Relaxed structures: Fm-3m TaN(100) on Pm-3m RuAl(110)

4 cells of TaN(100) on 3 of RuAl(110), with [001] along [1-10]; the film is strained by +1.8% and −4.0% in the plane and +0.8% along its normal. The learned potential PET-MAD placed the film on the substrate, for up to three pairs of terminations. DFT then relaxed up to 6 Å on each side of the interface, with the rest of the substrate held and the rest of the film rigid, and the same atoms of each slab alone.

The interface (18 Al, 24 N, 18 Ru and 24 Ta atoms), relaxed in r2SCAN+rVV10:
84
Lattice="0 4.2124 0 -8.9359 0 0 0 0 38.4" pbc="T T F"
Ru -8.933 2.103 6.967
Ru -5.954 2.103 6.967
Ru -2.975 2.103 6.967
Al -7.444 4.21 7.001
Al -4.465 4.21 7.001
Al -1.486 4.21 7.001
Al -7.445 2.102 9.039
Al -4.466 2.102 9.039
Al -1.487 2.102 9.039
Ru -8.934 4.208 9.073
Ru -5.955 4.208 9.073
Ru -2.977 4.208 9.073
Ru -8.934 2.105 11.142
Ru -5.956 2.105 11.142
Ru -2.977 2.105 11.142
Al -7.445 4.211 11.158
Al -4.467 4.211 11.158
Al -1.488 4.211 11.158
Al -7.446 2.105 13.222
Al -4.421 2.105 13.241
Al -1.536 2.105 13.241
Ru -5.932 4.211 13.245
Ru -0.023 4.211 13.243
Ru -2.979 4.211 13.328
Ru -5.902 2.105 15.291
Ru -0.057 2.105 15.291
Al -7.449 4.211 15.256
Ru -2.979 2.105 15.486
Al -4.446 4.211 15.461
Al -1.512 4.211 15.458
Al -7.449 2.105 17.102
Al -4.554 2.105 17.432
Al -1.404 2.105 17.439
Ru -8.843 4.211 17.546
Ru -6.064 4.211 17.538
Ru -2.974 4.212 18.015
Ta -7.467 2.106 19.684
Ta -0.721 0 19.839
Ta -5.268 4.212 19.839
Ta -2.995 2.106 19.959
N -2.997 0 20.191
N -5.288 2.106 20.29
N -0.763 2.106 20.3
N -7.44 0 20.363
N -3.097 2.106 22.207
N -5.138 0 22.29
N -0.679 0 22.303
N -7.558 2.106 22.311
Ta -5.354 2.106 22.449
Ta -7.356 0 22.457
Ta -2.88 0 22.492
Ta -0.884 2.106 22.461
N -3.313 0 24.543
N -4.923 2.106 24.547
N -7.769 0 24.565
Ta -5.409 0 24.552
Ta -0.934 0 24.57
Ta -7.283 2.106 24.577
Ta -2.814 2.106 24.577
N -0.445 2.106 24.556
Ta -7.478 0 26.637
Ta -3.01 0 26.637
Ta -5.244 2.106 26.637
Ta -0.776 2.106 26.637
N -5.26 0 26.866
N -0.792 0 26.866
N -7.494 2.107 26.866
N -3.026 2.107 26.866
N -7.398 0 28.864
N -2.93 0 28.864
N -5.164 2.107 28.864
N -0.696 2.107 28.864
Ta -5.164 0 29.128
Ta -0.696 0 29.128
Ta -7.398 2.106 29.128
Ta -2.93 2.106 29.128
Ta -5.268 2.101 31.053
Ta -0.8 2.101 31.053
Ta -7.502 4.207 31.053
Ta -3.034 4.207 31.053
N -7.504 2.102 31.427
N -3.036 2.102 31.427
N -5.27 4.208 31.427
N -0.802 4.208 31.427

The strained slab of Fm-3m TaN(100) alone (24 N and 24 Ta atoms), relaxed in r2SCAN+rVV10:
48
Lattice="0 4.2124 0 -8.9359 0 0 0 0 25.6" pbc="T T F"
N -7.436 0.002 7.046
N -2.968 0.002 7.041
N -5.245 2.108 7.03
N -0.776 2.108 7.025
Ta -5.174 0.002 7.436
Ta -0.711 0.002 7.436
Ta -7.503 2.108 7.428
Ta -3.03 2.108 7.429
Ta -7.625 0.002 9.373
Ta -3.157 0.002 9.372
Ta -5.101 2.108 9.374
Ta -0.634 2.108 9.373
N -5.394 0.002 9.554
N -0.926 0.002 9.555
N -7.331 2.108 9.55
N -2.863 2.108 9.551
N -7.626 0.002 11.578
N -3.158 0.002 11.578
N -5.063 2.108 11.579
N -0.595 2.108 11.578
Ta -5.394 0.002 11.797
Ta -0.926 0.002 11.798
Ta -7.285 2.108 11.806
Ta -2.817 2.108 11.807
Ta -7.518 0.003 13.792
Ta -3.05 0.003 13.792
Ta -5.284 2.109 13.792
Ta -0.816 2.109 13.792
N -5.3 0.004 14.021
N -0.832 0.004 14.021
N -7.534 2.11 14.021
N -3.066 2.11 14.021
N -7.437 0.004 16.019
N -2.969 0.004 16.019
N -5.203 2.11 16.019
N -0.735 2.11 16.019
Ta -5.204 0.003 16.283
Ta -0.736 0.003 16.283
Ta -7.438 2.109 16.283
Ta -2.97 2.109 16.283
Ta -5.308 2.104 18.208
Ta -0.84 2.104 18.208
Ta -7.542 4.21 18.208
Ta -3.074 4.21 18.208
N -7.543 2.105 18.582
N -3.075 2.105 18.582
N -5.309 4.211 18.582
N -0.842 4.211 18.582
